Relaxed crystal structures

Cu2ZnI4 (I-4), relaxed in r2SCAN+rVV10:
{"group": "I-4", "cell": {"a": 5.936, "c": 11.996}, "sites": [["Zn", "2a", 0, 0, 0], ["Cu", "2b", 0, 0, 0.5], ["Cu", "2c", 0, 0.5, 0.25], ["I", "8g", 0.2582, 0.2453, 0.1291]]}

Cu2BeI4 (I-4), relaxed in r2SCAN+rVV10:
{"group": "I-4", "cell": {"a": 5.803, "c": 11.74}, "sites": [["Be", "2a", 0, 0, 0], ["Cu", "2b", 0, 0, 0.5], ["Cu", "2c", 0, 0.5, 0.25], ["I", "8g", 0.2451, 0.2288, 0.1236]]}

Cu2PdI4 (I4/m), relaxed in r2SCAN+rVV10:
{"group": "I4/m", "cell": {"a": 7.837, "c": 6.935}, "sites": [["Pd", "2a", 0, 0, 0], ["Cu", "4d", 0, 0.5, 0.25], ["I", "8h", 0.3032, 0.1501, 0]]}

Cu2BI5 (C2), relaxed in r2SCAN+rVV10:
{"group": "I2", "cell": {"a": 9.314, "b": 5.86, "c": 8.864, "beta": 85.99}, "sites": [["B", "2a", 0, 0, 0], ["Cu", "4c", 0.4007, 0.0056, 0.7939], ["I", "4c", 0.084, 0.2087, 0.1849], ["I", "4c", 0.1872, 0.7625, 0.9194], ["I", "2b", 0.5, 0.2452, 0]]}

Cu5Be2I9 (P1), relaxed in r2SCAN+rVV10:
{"group": "P1", "cell": {"a": 7.152, "b": 5.847, "c": 12.443, "alpha": 89.97, "beta": 106.73, "gamma": 65.94}, "sites": [["Be", "1a", 0, 0, 0], ["Be", "1a", 0.6661, 0.6574, 0.4456], ["Cu", "1a", 0.6785, 0.6609, 0.114], ["Cu", "1a", 0.3405, 0.3163, 0.2277], ["Cu", "1a", 0.332, 0.3298, 0.5556], ["Cu", "1a", -0.0059, -0.0153, 0.6636], ["Cu", "1a", 0.3321, 0.3227, 0.8846], ["I", "1a", 0.0038, 0.2198, 0.1649], ["I", "1a", 0.3262, 0.5894, 0.055], ["I", "1a", -0.0049, 0.2334, 0.8397], ["I", "1a", 0.687, 0.908, 0.9451], ["I", "1a", 0.6586, 0.8889, 0.6063], ["I", "1a", 0.9822, 0.2589, 0.4942], ["I", "1a", 0.6846, 0.8944, 0.2896], ["I", "1a", 0.3381, 0.5936, 0.3892], ["I", "1a", 0.3453, 0.5795, 0.7242]]}

Cu3BeI5 (P1), relaxed in r2SCAN+rVV10:
{"group": "P1", "cell": {"a": 7.174, "b": 7.201, "c": 10.978, "alpha": 83.69, "beta": 70.89, "gamma": 70.24}, "sites": [["Be", "1a", 0, 0, 0], ["Be", "1a", 0.3114, 0.4984, 0.4041], ["Cu", "1a", 0.8023, 0.0081, 0.3924], ["Cu", "1a", 0.1997, 0.0021, 0.6053], ["Cu", "1a", 0.5979, -0.0107, 0.8101], ["Cu", "1a", 0.5007, 0.501, 0.0068], ["Cu", "1a", 0.9017, 0.4979, 0.1953], ["Cu", "1a", 0.6968, 0.5025, 0.6065], ["I", "1a", 0.0415, 0.1171, 0.1868], ["I", "1a", 0.2128, 0.1273, 0.8129], ["I", "1a", 0.6363, 0.1156, 0.0107], ["I", "1a", 0.1201, 0.6405, -0.0047], ["I", "1a", 0.3191, 0.6189, 0.5979], ["I", "1a", 0.5098, 0.6326, 0.2165], ["I", "1a", 0.9417, 0.6192, 0.4001], ["I", "1a", 0.4147, 0.1417, 0.3993], ["I", "1a", 0.8184, 0.1217, 0.6021], ["I", "1a", 0.7385, 0.6142, 0.805]]}

CuI (Pa-3), relaxed in r2SCAN+rVV10:
{"group": "Pa-3", "cell": {"a": 7.328}, "sites": [["Cu", "8c", 0.6441, 0.6441, 0.6441], ["I", "8c", 0.149, 0.149, 0.149]]}

Cu4I3Br (P-43m), relaxed in r2SCAN+rVV10:
{"group": "P-43m", "cell": {"a": 5.895}, "sites": [["Br", "1a", 0, 0, 0], ["I", "3c", 0, 0.5, 0.5], ["Cu", "4e", 0.2432, 0.2432, 0.2432]]}

Cu3BeI5 (C222), relaxed in r2SCAN+rVV10:
{"group": "C222", "cell": {"a": 28.57, "b": 5.948, "c": 5.957}, "sites": [["Cu", "2a", 0, 0, 0], ["Cu", "2c", 0.5, 0, 0.5], ["Be", "4f", 0.0982, 0, 0.5], ["Cu", "4e", 0.1963, 0, 0], ["Cu", "4f", 0.3019, 0, 0.5], ["I", "8l", 0.0529, 0.2452, 0.2545], ["I", "8l", 0.1446, 0.2434, 0.7408], ["I", "4k", 0.25, 0.25, 0.2447]]}

Cu3BeI5 (P1), relaxed in r2SCAN+rVV10:
{"group": "P1", "cell": {"a": 7.114, "b": 10.844, "c": 7.085, "alpha": 90.1, "beta": 90.63, "gamma": 70.89}, "sites": [["Be", "1a", 0.733, 0.2, 0.12], ["Be", "1a", 0.8908, 0.6005, 0.8583], ["Cu", "1a", 0.1517, 0.3838, 0.0915], ["Cu", "1a", 0.5284, 0.6018, 0.0932], ["Cu", "1a", 0.3522, -0.0076, 0.0774], ["Cu", "1a", 0.1134, 0.1998, 0.8852], ["Cu", "1a", 0.304, 0.7926, 0.8934], ["Cu", "1a", 0.6767, -0.017, 0.8859], ["I", "1a", 0.7466, 0.2003, 0.7804], ["I", "1a", 0.1497, 0.4104, 0.727], ["I", "1a", 0.5763, 0.5965, 0.727], ["I", "1a", 0.9603, 0.7906, 0.7416], ["I", "1a", 0.3463, -0.0013, 0.7116], ["I", "1a", 0.0612, 0.1951, 0.2542], ["I", "1a", 0.4851, 0.392, 0.2409], ["I", "1a", 0.8877, 0.6029, 0.202], ["I", "1a", 0.2813, 0.8013, 0.2551], ["I", "1a", 0.6773, 0.0091, 0.2509]]}
